Relaxed point defects in LuTa3O9 (P21/m)

Each is one defect in a periodic cell, named by the atoms that it adds and removes. Nearby atoms may have rearranged, and its site needn't be the most stable one. Unless it was free, the lattice is the bulk crystal's, which may come from another functional.

O in place of one Ta atom (Lu8O73Ta23, charge -3, atomic moments summing to 1.7 μB), loosely relaxed in r2SCAN:
104
Lattice="-0.3617 7.4065 8.2106 0.3617 7.4065 -8.2106 -10.3833 7.4065 0.0001" pbc="T T T"
O -8.287 14.431 -7.226
O -5.656 10.581 -6.458
O -0.466 7.917 -6.435
O -2.79 9.252 -5.661
Ta -7.378 11.154 -5.715
Ta -2.199 11.172 -5.73
Ta -2.114 7.362 -5.624
Ta -7.426 14.763 -5.469
O -6.65 12.932 -5.367
Lu -4.823 9.235 -4.671
O -9.028 14.458 -4.551
Lu -9.991 16.653 -4.608
O -3.692 7.064 -4.387
O -8.856 11.426 -4.385
O -3.681 11.461 -4.39
O -6.204 15.139 -4.013
O -6.36 10.656 -3.888
O -1.209 7.789 -3.834
O -1.167 10.771 -3.839
Lu -5.249 13.065 -3.558
Lu 0.087 5.61 -3.502
O -8.572 9.214 -2.915
O -3.394 9.263 -2.877
O -8.725 16.78 -2.898
O -2.047 5.573 -2.573
O -7.137 12.795 -2.576
O -2.059 12.966 -2.572
Ta -7.783 11.082 -2.485
Ta -2.654 11.063 -2.514
Ta -2.696 7.46 -2.44
O -7.449 15.043 -1.855
O -4.398 6.877 -1.81
O -9.558 11.58 -1.775
O -4.377 11.616 -1.789
O -9.833 14.282 -1.807
O -4.375 14.345 -1.765
O -9.573 19.078 -1.776
O -1.682 3.278 -0.98
O -6.829 7.845 -1.017
O -1.683 10.701 -0.988
O -6.864 18.039 -0.999
O -1.789 7.882 -0.902
O -6.859 10.59 -0.936
O -6.997 15.416 -0.766
O -9.846 9.271 -0.181
O -4.598 9.251 -0.218
Ta -10.372 14.795 -0.158
O -4.659 16.618 -0.207
O -9.864 16.682 -0.187
Ta -0.011 3.733 -0.006
Ta -10.246 7.392 0.043
Ta -5.203 11.059 -0.029
Ta -10.371 18.541 -0.033
Ta -5.221 18.488 -0.039
Ta -5.248 7.4 0.075
O -5.765 12.969 0.144
Ta -5.002 14.724 0.091
O -5.753 5.528 0.167
O -0.556 12.975 0.223
O -0.601 5.543 0.253
O -8.73 14.366 0.921
O -3.539 4.105 0.954
O -3.531 6.945 0.966
O -8.71 11.553 0.951
O -3.535 11.553 0.971
O -3.435 14.3 1.004
O -8.71 18.94 0.965
O -6.029 7.933 1.708
O -0.835 3.202 1.783
O -0.827 7.932 1.826
O -6.006 10.617 1.765
O -0.825 10.635 1.778
O -6.002 15.278 1.751
Ta -7.775 14.737 2.443
Ta -2.52 7.354 2.459
O -3.136 9.271 2.549
Ta -7.754 11.167 2.479
Ta -2.543 11.176 2.477
O -8.343 16.638 2.512
O -8.338 9.283 2.572
O -6.993 12.961 2.82
O -1.823 5.549 2.871
O -1.803 12.961 2.902
Lu -5.166 9.245 3.533
Lu -10.365 16.66 3.547
O -3.982 7.09 3.836
O -9.229 11.517 3.787
O -4.027 11.47 3.827
O -9.226 14.443 3.787
O -6.707 15.135 4.328
O -1.488 7.751 4.398
O -1.526 10.743 4.372
O -6.715 10.77 4.351
Lu -5.601 12.955 4.638
Lu -0.368 5.564 4.654
O -3.727 9.271 5.345
O -7.621 12.965 5.6
Ta -2.958 7.492 5.724
Ta -8.241 10.948 5.67
Ta -2.984 11.071 5.694
Ta -8.175 14.862 5.686
O -4.735 11.592 6.412
O -9.909 14.313 6.425
O -2 7.824 7.237

O in place of one Ta atom (Lu8O73Ta23, charge -5), loosely relaxed in r2SCAN:
104
Lattice="-0.3617 7.4065 8.2106 0.3617 7.4065 -8.2106 -10.3833 7.4065 0.0001" pbc="T T T"
O -0.53 7.924 -6.501
O -5.626 10.597 -6.46
Ta -2.284 7.344 -5.781
Ta -2.195 11.171 -5.751
O -2.82 9.287 -5.716
Ta -7.34 11.136 -5.709
Ta -7.39 14.769 -5.496
O -6.64 12.931 -5.37
Lu -10.018 16.604 -4.654
Lu -4.765 9.206 -4.611
O -9.025 14.433 -4.598
O -3.724 7.084 -4.464
O -8.83 11.42 -4.38
O -3.658 11.443 -4.38
O -1.269 7.854 -3.988
O -6.209 15.139 -4.013
O -6.334 10.656 -3.892
O -1.139 10.778 -3.858
Lu 0.032 5.573 -3.642
Lu -5.239 13.08 -3.567
O -8.536 9.222 -2.88
O -8.757 16.782 -2.935
O -3.255 9.212 -2.837
O -2.134 5.517 -2.677
O -7.079 12.798 -2.563
O -2.037 12.964 -2.577
Ta -2.63 11.027 -2.52
Ta -7.762 11.109 -2.492
Ta -2.323 7.464 -2.318
O -0.18 6.947 -2.017
O -4.175 6.927 -1.758
O -9.532 11.65 -1.791
O -4.354 11.587 -1.802
O -4.394 14.333 -1.8
O -9.54 19.097 -1.774
O -8.399 14.69 -1.248
O -1.648 3.311 -0.997
O -6.756 7.833 -1.012
O -6.838 10.566 -0.955
O -1.628 10.745 -0.998
O -6.889 18.044 -0.982
O -1.783 8.037 -0.658
O -7.135 15.056 -0.741
O -4.72 16.636 -0.29
O -9.823 9.308 -0.201
O -4.545 9.252 -0.187
Ta -10.186 14.86 -0.197
Ta -5.392 14.811 -0.069
O -9.825 16.746 -0.14
Ta -5.231 18.491 -0.055
Ta -5.129 7.404 0.023
Ta -5.195 11.072 -0.036
Ta -10.362 11.201 -0.017
Ta -10.339 18.604 -0.024
O -5.721 5.537 0.112
Ta -10.269 7.457 0.066
O -0.512 5.588 0.233
O -5.733 12.903 0.192
O -0.547 13.007 0.226
O -3.531 4.114 0.935
O -3.498 11.538 0.936
O -3.653 14.417 0.921
O -3.501 6.891 1.026
O -8.649 7.062 0.974
O -8.67 11.542 0.957
O -8.681 18.978 0.986
O -8.802 14.315 1.149
O -5.995 7.897 1.687
O -0.828 3.22 1.752
O -0.74 7.933 1.824
O -5.986 10.594 1.765
O -0.796 10.666 1.785
O -6.008 15.34 1.803
Ta -2.434 7.36 2.458
O -3.102 9.256 2.526
Ta -7.715 11.172 2.499
Ta -2.541 11.164 2.453
Ta -7.717 14.729 2.536
O -8.326 16.645 2.54
O -8.325 9.287 2.568
O -1.853 12.98 2.829
O -1.786 5.541 2.865
O -6.924 12.954 2.868
Lu -5.149 9.204 3.496
Lu -10.324 16.65 3.567
O -3.948 7.084 3.823
O -4.025 11.436 3.8
O -9.189 11.558 3.784
O -9.194 14.456 3.877
O -6.708 10.719 4.348
O -1.474 7.747 4.388
O -1.499 10.753 4.351
O -6.67 15.145 4.392
Lu -0.351 5.57 4.666
Lu -5.486 13.028 4.714
O -3.716 9.251 5.321
Ta -8.225 10.909 5.648
O -7.568 12.958 5.621
Ta -2.992 7.45 5.732
Ta -2.983 11.034 5.677
Ta -8.168 14.844 5.737
O -4.726 11.578 6.396
O -9.9 14.319 6.448
O -1.988 7.839 7.206

O in place of one Ta atom (Lu8O73Ta23, charge -7), loosely relaxed in r2SCAN:
104
Lattice="-0.3617 7.4065 8.2106 0.3617 7.4065 -8.2106 -10.3833 7.4065 0.0001" pbc="T T T"
Ta -9.874 14.794 -8.089
O -8.317 14.381 -7.153
O -0.522 7.893 -6.448
O -5.658 10.605 -6.426
Ta -2.242 7.314 -5.746
Ta -7.379 11.19 -5.674
Ta -2.214 11.178 -5.717
O -2.8 9.264 -5.64
O -6.767 12.96 -5.365
Ta -7.423 14.97 -5.378
Lu -4.84 9.214 -4.683
Lu -10.061 16.607 -4.61
O -9.021 14.511 -4.498
O -3.704 7.084 -4.368
O -3.676 11.452 -4.359
O -8.867 11.423 -4.337
O -6.017 14.862 -3.992
O -6.345 10.664 -3.861
O -1.218 7.764 -3.809
O -1.173 10.769 -3.825
Lu 0.093 5.65 -3.49
Lu -5.278 12.963 -3.533
O -8.565 9.206 -2.879
O -3.392 9.26 -2.863
O -9.043 16.765 -2.734
O -2.022 5.572 -2.544
Ta -2.639 11.045 -2.485
O -7.149 12.771 -2.511
O -2.003 12.933 -2.532
Ta -2.65 7.462 -2.446
Ta -7.794 11.07 -2.439
O -4.374 6.901 -1.777
O -9.796 14.257 -1.785
O -4.334 14.276 -1.775
O -9.545 11.588 -1.729
O -4.351 11.58 -1.738
O -9.488 19.053 -1.735
O -6.837 7.834 -0.99
O -1.655 10.67 -0.977
O -6.853 18.032 -1.027
O -1.664 3.318 -0.942
O -1.763 7.868 -0.89
O -6.846 10.558 -0.906
O -6.884 15.256 -0.933
O -9.909 9.259 -0.285
O -4.584 9.234 -0.184
O -4.61 16.675 -0.175
Ta -10.326 14.773 -0.146
Ta -5.397 14.849 -0.14
O -9.883 16.669 -0.117
Ta -5.207 11.1 0.03
Ta -10.319 18.537 -0.042
Ta -5.245 18.481 -0.042
Ta -5.24 7.425 0.097
Ta -10.31 11.131 0.074
O -5.743 5.544 0.186
O -5.737 12.904 0.212
O -0.554 12.951 0.213
O -0.592 5.535 0.266
O -3.562 4.146 0.999
O -3.537 6.956 1.025
O -3.505 11.498 1.002
O -8.699 11.551 1.036
O -8.744 14.35 0.958
O -3.559 14.332 1.008
O -8.697 18.917 0.98
O -6.073 7.957 1.721
O -0.865 3.194 1.789
O -5.981 10.574 1.821
O -0.81 10.637 1.816
O -6.034 15.305 1.805
O -0.817 7.922 1.856
O -8.76 9.261 2.072
Ta -2.508 7.358 2.516
Ta -2.526 11.16 2.529
Ta -7.758 14.689 2.465
O -3.16 9.257 2.621
Ta -7.729 10.946 2.589
O -8.348 16.638 2.563
O -7.077 12.927 2.803
O -1.789 5.536 2.897
O -1.809 12.965 2.909
Lu -10.334 16.641 3.572
Lu -5.223 9.229 3.694
O -9.217 11.453 3.844
O -9.242 14.441 3.832
O -3.907 7.028 3.882
O -7.518 9.337 3.859
O -3.964 11.509 3.88
O -1.466 7.741 4.435
O -1.501 10.726 4.41
O -6.712 15.12 4.37
O -6.499 11.118 4.463
Lu -0.328 5.539 4.707
Lu -5.624 13.039 4.682
O -3.718 9.26 5.404
Ta -8.219 10.742 5.578
Ta -2.963 11.069 5.741
O -7.689 12.958 5.657
Ta -8.202 14.814 5.728
Ta -2.967 7.451 5.775
O -4.689 11.617 6.476
O -9.933 14.303 6.462
O -2.01 7.789 7.276

O in place of one Ta atom (Lu8O73Ta23, charge +2, atomic moments summing to 0.9 μB), loosely relaxed in r2SCAN:
104
Lattice="-0.3617 7.4065 8.2106 0.3617 7.4065 -8.2106 -10.3833 7.4065 0.0001" pbc="T T T"
O -8.398 14.114 -7.342
O -9.852 13.809 -7.174
O -5.655 10.61 -6.414
O -0.566 8.192 -6.208
Ta -7.449 14.757 -5.759
Ta -2.145 7.453 -5.747
Ta -7.387 11.162 -5.718
Ta -2.261 11.205 -5.72
O -2.887 9.335 -5.622
O -6.688 12.963 -5.366
Lu -4.841 9.254 -4.613
Lu -10.038 16.713 -4.603
O -8.885 11.443 -4.39
O -8.873 14.471 -4.419
O -3.684 7.109 -4.326
O -3.685 11.517 -4.329
O -6.374 15.138 -3.879
O -1.171 7.741 -3.761
O -6.378 10.785 -3.824
O -1.194 10.835 -3.823
Lu -0.041 5.564 -3.608
Lu -5.31 12.887 -3.568
O -8.572 9.269 -2.882
O -8.557 16.668 -2.856
O -3.36 9.298 -2.812
O -7.288 12.965 -2.567
O -2.058 5.54 -2.527
Ta -2.665 7.477 -2.496
Ta -7.881 11.072 -2.467
Ta -2.653 11.087 -2.463
O -2.013 13.042 -2.461
Ta -7.789 14.899 -2.498
O -4.403 6.91 -1.772
O -9.62 11.601 -1.792
O -4.386 11.63 -1.774
O -9.561 14.286 -1.816
O -4.387 14.318 -1.786
O -9.587 19.01 -1.805
O -1.665 3.075 -1.019
O -1.658 7.847 -0.958
O -6.878 10.689 -0.977
O -6.846 15.245 -0.982
O -6.881 18.103 -0.983
O -6.874 7.886 -0.94
O -1.65 10.745 -0.939
O -9.708 9.073 -0.426
O -9.725 16.588 -0.251
O -4.651 9.265 -0.165
O -4.67 16.682 -0.202
Ta -10.368 14.738 -0.107
Ta -0.117 3.715 -0.015
Ta -5.209 7.385 0.002
Ta -5.207 11.101 -0.002
Ta -10.308 18.339 -0.04
Ta -5.208 18.506 -0.001
O -0.637 5.506 0.132
O -0.35 12.998 0.13
Ta -5.167 14.798 0.065
O -5.784 5.564 0.193
O -5.752 12.972 0.212
O -3.538 4.187 0.947
O -8.782 11.38 0.887
O -3.435 14.47 0.867
O -3.52 6.977 0.961
O -3.543 11.562 0.973
O -8.765 14.285 0.968
O -8.72 18.89 0.956
O -0.881 3.282 1.749
O -0.781 7.929 1.717
O -0.83 10.609 1.732
O -6.062 7.897 1.789
O -6.053 10.622 1.783
O -6.037 15.295 1.803
Ta -2.457 7.417 2.387
Ta -7.802 11.178 2.45
Ta -2.548 11.214 2.475
Ta -7.805 14.744 2.471
O -8.351 9.246 2.551
O -3.157 9.254 2.575
O -8.353 16.649 2.553
O -1.834 12.997 2.823
O -1.852 5.604 2.877
O -7.063 12.958 2.858
Lu -5.233 9.327 3.503
Lu -10.375 16.7 3.581
O -4.06 7.03 3.849
O -4.044 11.448 3.834
O -9.255 11.46 3.8
O -9.244 14.484 3.853
O -1.543 7.788 4.362
O -6.747 10.795 4.356
O -1.541 10.795 4.351
O -6.728 15.163 4.4
Lu -0.409 5.575 4.639
Lu -5.573 12.983 4.637
O -3.751 9.254 5.351
Ta -3.183 7.407 5.458
Ta -8.199 11.067 5.709
Ta -3.014 11.066 5.71
O -7.692 13.003 5.657
Ta -8.144 14.922 5.728
O -4.742 11.612 6.416
O -10.042 14.52 6.476
O -0.456 8.131 7.173

O in place of one Ta atom (Lu8O73Ta23, charge +4, atomic moments summing to 2.6 μB), loosely relaxed in r2SCAN:
104
Lattice="-0.3617 7.4065 8.2106 0.3617 7.4065 -8.2106 -10.3833 7.4065 0.0001" pbc="T T T"
O -8.453 14.117 -7.279
O -9.748 13.728 -6.939
O -5.656 10.615 -6.413
O -0.536 8.228 -6.333
Ta -2.274 7.386 -5.709
Ta -7.389 11.164 -5.719
Ta -2.255 11.208 -5.707
Ta -7.358 14.799 -5.655
O -2.834 9.296 -5.629
O -6.69 12.963 -5.356
Lu -4.837 9.286 -4.63
Lu -10.029 16.715 -4.573
O -3.698 7.087 -4.382
O -8.884 11.441 -4.379
O -8.89 14.489 -4.406
O -3.688 11.487 -4.348
O -6.387 15.155 -3.876
O -1.187 7.734 -3.803
O -6.378 10.78 -3.819
O -1.184 10.835 -3.82
Lu -0.046 5.56 -3.609
Lu -5.301 12.873 -3.557
O -8.584 9.255 -2.855
O -3.344 9.287 -2.831
O -8.575 16.672 -2.838
O -7.301 12.969 -2.566
O -2.055 5.551 -2.532
Ta -2.639 7.482 -2.474
Ta -7.871 11.064 -2.47
Ta -2.645 11.078 -2.459
O -2.018 13.04 -2.476
Ta -7.836 14.888 -2.484
O -4.39 6.916 -1.797
O -9.617 11.571 -1.751
O -4.383 11.624 -1.785
O -9.582 14.277 -1.795
O -4.403 14.325 -1.801
O -9.584 19.056 -1.779
O -1.652 3.076 -1.025
O -1.652 7.879 -0.953
O -6.883 10.684 -0.973
O -6.88 15.261 -0.977
O -6.879 18.104 -0.984
O -6.892 7.863 -0.929
O -1.646 10.784 -0.921
O -9.748 8.92 -0.476
O -9.725 16.619 -0.25
O -4.65 9.266 -0.179
O -4.657 16.674 -0.201
Ta -10.363 14.784 -0.075
Ta -0.149 3.802 -0.014
Ta -5.199 7.388 -0.019
Ta -5.207 11.102 -0.003
Ta -5.217 14.81 0.034
Ta -10.293 18.366 -0.047
Ta -5.203 18.506 -0.003
O -0.69 5.541 0.181
O -5.766 5.563 0.192
O -5.764 12.972 0.195
O -0.373 13.115 0.311
O -3.512 6.978 0.947
O -8.814 11.375 0.897
O -3.481 14.43 0.898
O -3.525 4.165 0.953
O -3.544 11.564 0.973
O -8.766 14.29 0.957
O -8.718 18.926 0.953
O -0.882 3.17 1.743
O -0.784 7.942 1.719
O -0.819 10.632 1.727
O -6.035 7.913 1.787
O -6.059 10.63 1.78
O -6.041 15.304 1.793
Ta -2.471 7.404 2.383
O -8.358 9.247 2.543
Ta -7.804 11.191 2.451
Ta -2.544 11.195 2.464
Ta -7.799 14.754 2.462
O -3.141 9.261 2.558
O -8.349 16.657 2.551
O -1.832 5.585 2.845
O -1.816 13.024 2.795
O -7.07 12.965 2.853
Lu -5.207 9.363 3.501
Lu -10.365 16.706 3.58
O -4.067 7.017 3.818
O -9.261 11.445 3.805
O -4.036 11.453 3.823
O -9.232 14.492 3.848
O -1.533 10.812 4.343
O -1.543 7.775 4.353
O -6.746 10.799 4.357
O -6.698 15.172 4.393
Lu -0.407 5.569 4.612
Lu -5.581 12.949 4.632
O -3.734 9.257 5.337
Ta -3.199 7.398 5.435
O -7.683 13 5.647
Ta -8.196 11.067 5.708
Ta -3.012 11.067 5.707
Ta -8.1 14.923 5.692
O -4.736 11.611 6.413
O -10.04 14.455 6.449
O -0.442 8.114 6.999

O in place of one Ta atom (Lu8O73Ta23, charge -2, atomic moments summing to 0.9 μB), loosely relaxed in r2SCAN:
104
Lattice="-0.3617 7.4065 8.2106 0.3617 7.4065 -8.2106 -10.3833 7.4065 0.0001" pbc="T T T"
O -8.285 14.418 -7.232
O -0.463 7.915 -6.432
O -5.638 10.59 -6.434
Ta -2.141 7.368 -5.665
O -2.8 9.257 -5.671
Ta -7.379 11.142 -5.714
Ta -2.162 11.161 -5.698
Ta -7.406 14.74 -5.494
O -6.648 12.921 -5.366
Lu -4.823 9.248 -4.663
Lu -9.972 16.608 -4.607
O -9.014 14.478 -4.541
O -3.699 7.072 -4.412
O -8.848 11.447 -4.377
O -3.665 11.458 -4.38
O -6.184 15.125 -4.038
O -1.221 7.789 -3.858
O -6.36 10.684 -3.864
O -1.16 10.751 -3.824
Lu -5.246 13.071 -3.561
Lu 0.063 5.613 -3.528
O -8.595 9.248 -2.901
O -3.396 9.265 -2.876
O -8.513 16.628 -2.711
O -2.058 5.576 -2.582
O -2.048 12.961 -2.567
Ta -2.662 11.063 -2.505
Ta -7.773 11.157 -2.485
O -7.143 12.87 -2.539
Ta -2.68 7.469 -2.443
O -7.728 15.402 -2.183
O -4.391 6.891 -1.823
O -9.559 11.593 -1.758
O -4.38 11.625 -1.778
O -9.883 14.273 -1.817
O -4.38 14.347 -1.785
O -9.552 18.994 -1.79
O -7.174 15.602 -1.073
O -1.677 3.273 -0.964
O -6.828 7.857 -1.038
O -1.687 10.697 -0.98
O -1.802 7.885 -0.892
O -6.874 10.612 -0.933
O -6.864 18.14 -0.932
O -4.751 16.63 -0.253
O -9.835 9.26 -0.183
O -4.608 9.269 -0.219
O -9.877 16.659 -0.183
Ta -0.005 7.356 -0.15
Ta -5.157 3.708 0.01
Ta -10.246 7.372 0.036
Ta -10.378 11.119 -0.004
Ta -5.216 11.07 -0.035
Ta -0.003 11.094 -0.002
Ta -5.066 14.731 0.038
Ta -5.242 7.411 0.06
O -5.814 12.982 0.131
O -5.747 5.544 0.173
O -0.543 12.96 0.199
O -0.602 5.524 0.275
O -8.714 14.367 0.891
O -3.501 4.116 0.971
O -3.532 6.955 0.965
O -8.72 11.548 1.001
O -3.561 11.576 0.982
O -3.499 14.353 0.964
O -8.717 18.927 0.973
O -6.035 7.939 1.69
O -6.049 15.286 1.709
O -0.809 3.173 1.816
O -0.822 7.925 1.831
O -6.011 10.614 1.78
O -0.831 10.634 1.783
Ta -7.786 14.728 2.43
Ta -2.517 7.347 2.458
O -3.125 9.27 2.548
Ta -7.737 11.144 2.501
Ta -2.567 11.182 2.481
O -8.352 16.632 2.534
O -8.332 9.266 2.597
O -1.804 5.546 2.884
O -7.021 12.952 2.857
O -1.823 12.971 2.872
Lu -5.148 9.234 3.538
Lu -10.383 16.667 3.545
O -3.971 7.086 3.835
O -4.029 11.47 3.831
O -9.224 14.423 3.801
O -9.222 11.386 3.882
O -6.714 15.143 4.323
O -1.482 7.753 4.403
O -6.692 10.76 4.39
O -1.522 10.766 4.371
Lu -5.558 12.983 4.633
Lu -0.366 5.544 4.667
O -3.714 9.272 5.349
O -7.581 12.976 5.63
Ta -2.948 7.489 5.72
Ta -8.136 11.121 5.742
Ta -2.975 11.069 5.709
Ta -8.196 14.946 5.667
O -4.717 11.604 6.43
O -9.887 14.284 6.42
O -1.991 7.818 7.237

O in place of one Ta atom (Lu8O73Ta23, charge -4, atomic moments summing to 0.9 μB), loosely relaxed in r2SCAN:
104
Lattice="-0.3617 7.4065 8.2106 0.3617 7.4065 -8.2106 -10.3833 7.4065 0.0001" pbc="T T T"
O -0.517 7.904 -6.467
O -5.66 10.584 -6.47
Ta -2.231 7.336 -5.76
O -2.803 9.26 -5.654
Ta -7.383 11.144 -5.717
Ta -2.204 11.166 -5.733
Ta -7.418 14.759 -5.492
O -6.65 12.924 -5.373
Lu -4.832 9.221 -4.663
O -9.034 14.445 -4.593
Lu -10.021 16.601 -4.619
O -3.694 7.056 -4.394
O -8.862 11.43 -4.391
O -3.678 11.469 -4.385
O -6.207 15.13 -4.048
O -1.215 7.763 -3.854
O -6.369 10.654 -3.897
O -1.171 10.754 -3.841
Lu -5.249 13.08 -3.551
Lu 0.075 5.636 -3.522
O -8.576 9.209 -2.907
O -3.389 9.263 -2.879
O -8.716 16.733 -2.906
O -2.04 5.557 -2.581
O -7.16 12.802 -2.591
O -2.026 12.952 -2.576
Ta -2.661 7.459 -2.478
Ta -7.792 11.088 -2.491
Ta -2.655 11.064 -2.511
O -4.378 6.89 -1.821
O -9.569 11.575 -1.781
O -4.38 11.614 -1.789
O -9.748 14.276 -1.81
O -4.303 14.289 -1.78
O -9.58 19.05 -1.78
O -6.744 15.117 -1.562
O -1.685 3.264 -0.986
O -6.824 7.85 -1.01
O -1.69 10.691 -0.984
O -6.859 18.087 -1.003
O -1.738 7.854 -0.939
O -6.856 10.601 -0.945
O -7.185 15.609 -0.409
O -4.665 16.65 -0.251
O -9.839 9.266 -0.178
O -4.591 9.272 -0.219
Ta -10.323 14.778 -0.177
O -9.876 16.678 -0.183
Ta -0.016 3.721 -0.012
Ta -5.208 11.083 -0.029
Ta -5.29 14.819 -0.05
Ta -10.375 18.532 -0.036
Ta -10.266 7.389 0.058
Ta -5.22 7.422 0.051
O -5.8 12.972 0.145
O -5.733 5.549 0.164
O -0.596 5.534 0.228
O -0.56 12.965 0.218
O -3.539 4.117 0.956
O -8.654 7.019 0.971
O -3.516 6.959 0.958
O -8.717 11.54 0.951
O -3.548 11.572 0.971
O -8.756 14.31 0.993
O -3.606 14.408 0.951
O -8.716 18.931 0.963
O -6.023 7.936 1.689
O -0.84 3.193 1.777
O -0.817 7.931 1.822
O -6.01 10.615 1.763
O -0.829 10.637 1.777
O -5.992 15.284 1.847
Ta -2.499 7.352 2.453
O -3.132 9.269 2.537
Ta -7.758 11.155 2.477
Ta -2.549 11.179 2.47
Ta -7.759 14.73 2.481
O -8.353 16.632 2.511
O -8.347 9.277 2.567
O -6.996 12.942 2.841
O -1.809 5.539 2.866
O -1.843 12.974 2.865
Lu -5.154 9.236 3.516
Lu -10.365 16.653 3.55
O -3.97 7.085 3.824
O -9.227 11.501 3.792
O -4.034 11.461 3.827
O -9.224 14.445 3.815
O -6.72 10.745 4.348
O -1.48 7.74 4.383
O -1.531 10.749 4.358
O -6.714 15.128 4.362
Lu -0.36 5.561 4.657
Lu -5.606 12.954 4.66
O -3.722 9.261 5.337
O -7.631 12.958 5.604
Ta -2.961 7.475 5.74
Ta -8.254 10.904 5.657
Ta -2.986 11.061 5.689
Ta -8.192 14.85 5.711
O -4.731 11.601 6.404
O -9.922 14.299 6.435
O -1.987 7.83 7.232
Ta -5.587 11.104 8.169

O in place of one Ta atom (Lu8O73Ta23, charge -6, atomic moments summing to 0.9 μB), loosely relaxed in r2SCAN:
104
Lattice="-0.3617 7.4065 8.2106 0.3617 7.4065 -8.2106 -10.3833 7.4065 0.0001" pbc="T T T"
Ta -9.908 14.784 -8.101
O -8.306 14.327 -7.209
O -0.512 7.891 -6.441
O -5.644 10.594 -6.396
Ta -2.239 7.315 -5.741
Ta -7.379 11.158 -5.669
Ta -2.199 11.165 -5.686
O -2.796 9.26 -5.624
Ta -7.403 14.847 -5.485
O -6.724 12.936 -5.37
Lu -4.831 9.202 -4.652
O -9.003 14.515 -4.536
Lu -10.02 16.606 -4.547
O -3.696 7.061 -4.356
O -8.864 11.428 -4.345
O -3.667 11.451 -4.342
O -6.06 14.895 -3.984
O -6.36 10.649 -3.85
O -1.196 7.763 -3.798
O -1.158 10.76 -3.802
Lu 0.101 5.658 -3.5
Lu -5.272 12.998 -3.519
O -8.58 9.215 -2.878
O -3.382 9.253 -2.851
O -8.833 16.788 -2.761
O -2.019 5.556 -2.543
Ta -2.642 7.45 -2.453
Ta -2.65 11.049 -2.473
O -7.158 12.786 -2.518
O -2.011 12.938 -2.528
Ta -7.794 11.086 -2.435
O -4.373 6.886 -1.792
O -9.773 14.271 -1.794
O -4.34 14.287 -1.778
O -9.564 11.583 -1.738
O -4.357 11.593 -1.742
O -9.552 19.085 -1.714
O -6.828 7.844 -0.995
O -1.677 10.669 -0.953
O -1.671 3.285 -0.941
O -1.745 7.859 -0.902
O -6.854 10.568 -0.903
O -6.894 15.27 -0.889
O -6.876 18.075 -0.895
O -4.576 9.248 -0.191
O -9.873 9.262 -0.216
Ta -10.306 14.789 -0.157
O -4.595 16.679 -0.168
Ta -5.394 14.858 -0.133
O -9.877 16.681 -0.141
Ta -10.369 11.148 0.047
Ta -5.211 11.109 0.029
Ta -10.369 18.537 0.003
Ta -5.207 18.485 0.006
Ta -5.205 7.423 0.059
O -5.715 5.55 0.195
O -5.738 12.915 0.212
O -0.589 12.958 0.237
O -0.6 5.547 0.255
O -3.535 4.153 1.023
O -3.511 6.961 1.002
O -3.511 11.511 1.008
O -8.703 11.591 0.988
O -8.744 14.341 0.98
O -3.55 14.34 1.009
O -8.727 18.912 1.01
O -6.048 7.934 1.691
O -0.849 3.203 1.797
O -5.991 10.614 1.814
O -0.826 10.629 1.822
O -6.027 15.296 1.826
O -0.811 7.928 1.851
O -8.815 9.257 1.997
Ta -2.501 7.354 2.503
Ta -7.765 11.057 2.523
Ta -2.547 11.163 2.537
Ta -7.752 14.705 2.477
O -3.164 9.254 2.61
O -8.351 16.624 2.562
O -1.785 5.536 2.902
O -7.052 12.908 2.853
O -1.814 12.959 2.917
O -7.554 9.289 3.471
Lu -5.24 9.192 3.622
Lu -10.356 16.641 3.574
O -9.207 11.445 3.834
O -9.233 14.438 3.838
O -3.916 7.029 3.871
O -4 11.493 3.883
O -1.47 7.738 4.429
O -1.52 10.718 4.408
O -6.714 15.107 4.378
O -6.567 10.956 4.576
Lu -0.342 5.55 4.698
Lu -5.629 12.969 4.702
O -3.727 9.255 5.384
Ta -8.219 10.887 5.731
Ta -2.978 11.055 5.735
O -7.683 12.968 5.67
Ta -8.209 14.85 5.732
Ta -2.975 7.458 5.765
O -4.694 11.608 6.484
O -9.936 14.312 6.461
O -1.996 7.807 7.259
